Relaxed surfaces of FeCoN2 (P-4m2)

Miller indices refer to the conventional cell with roughly a = 3.0 Å, c = 4.2 Å. A slab's termination, or an adsorbate's site, needn't be the most stable one. Unless it was free, the lattice is the bulk crystal's, which may come from another functional.

A (101) slab (5 Co, 5 Fe and 10 N atoms, net moment 3.7 μB), relaxed in r2SCAN with the first 7 atoms held:
20
Lattice="3.0424 0 0 0 5.3736 0 0 0 24.8018" pbc="T T F"
N 0 1.872 10.201
Fe 0 1.928 12.086
Co 1.521 4.615 12.086
N 0 0.149 12.709
N 1.521 2.846 12.716
Fe 0 0.206 14.593
Co 1.521 2.893 14.593
Co 1.521 2.634 7.166
Fe 0 5.285 7.28
N 1.521 0.889 7.609
N 0 3.491 7.646
Co 1.521 0.968 9.558
Fe 0 3.68 9.562
N 1.521 4.575 10.212
N 1.521 1.132 15.213
N 0 3.816 15.227
Co 1.521 1.19 17.119
Fe 0 3.869 17.108
N 0 2.184 17.556
N 1.521 4.799 17.579

A (100) slab (4 Co, 4 Fe and 8 N atoms, net moment 2.8 μB), relaxed in r2SCAN with the first 8 atoms held:
16
Lattice="3.0424 0 0 0 4.4293 0 0 0 24.7885" pbc="T T F"
Co 1.521 2.215 10.112
N 0 3.316 10.112
Fe 0 0 11.634
N 1.521 1.114 11.634
Co 1.521 2.215 13.155
N 0 3.316 13.155
Fe 0 0 14.676
N 1.521 1.114 14.676
N 0 3.23 7.16
Co 1.521 2.316 7.365
Fe 0 4.362 8.533
N 1.521 1.015 8.627
N 0 3.213 16.143
Co 1.521 2.12 16.293
Fe 0 0.055 17.438
N 1.521 0.942 17.716

A (201) slab (8 Co, 8 Fe and 16 N atoms, net moment 5.4 μB), relaxed in r2SCAN with the first 12 atoms held:
32
Lattice="3.0424 0 0 0 9.3666 0 0 0 25.2881" pbc="T T F"
Co 1.521 5.79 10.667
N 0 6.831 11.024
Fe 0 3.201 11.386
N 1.521 4.254 11.748
Co 1.521 0.612 12.106
N 0 1.654 12.463
Fe 0 7.39 12.825
N 1.521 8.443 13.187
Co 1.521 4.801 13.544
N 0 5.843 13.902
Fe 0 2.213 14.264
N 1.521 3.266 14.625
Fe 0 0.001 7.331
N 1.521 0.938 7.366
Co 1.521 6.761 7.923
N 0 7.73 8.142
Fe 0 4.152 8.777
N 1.521 5.181 8.809
Co 1.521 1.552 9.11
N 0 2.525 9.605
Fe 0 8.404 9.937
N 1.521 0.072 10.316
Co 1.521 8.982 14.997
N 0 0.678 15.327
Fe 0 6.341 15.747
N 1.521 7.404 16.047
Co 1.521 3.817 16.431
N 0 4.845 16.644
Fe 0 1.263 17.115
N 1.521 2.253 17.352
Co 1.521 8.329 17.625
N 0 9.161 18.07

A (112) slab (7 Co, 7 Fe and 14 N atoms, net moment 4.2 μB), relaxed in r2SCAN:
28
Lattice="4.3027 0 0 0 6.1751 0 0 0 23.4076" pbc="T T F"
N 1.169 3.077 7.091
N 1.215 6.157 7.07
Co 2.035 1.576 7.298
Fe 1.98 4.658 7.354
Co 0.08 0.105 8.561
N 3.293 1.656 8.62
Fe 0.062 3.241 8.566
N 3.253 4.759 8.628
Fe 2.147 1.698 10.144
Co 2.103 4.779 10.143
N 1.056 0.155 10.172
N 1.052 3.224 10.183
Fe 4.265 0.179 11.704
N 3.181 1.728 11.719
Co 4.255 3.267 11.704
N 3.181 4.805 11.689
N 1.056 0.203 13.235
N 1.052 3.309 13.225
Co 2.103 1.755 13.265
Fe 2.147 4.835 13.263
Co 0.08 0.253 14.846
N 3.253 1.775 14.78
Fe 0.062 3.292 14.842
N 3.293 4.878 14.788
Fe 1.98 1.875 16.054
Co 2.035 4.958 16.109
N 1.215 0.376 16.338
N 1.169 3.457 16.316
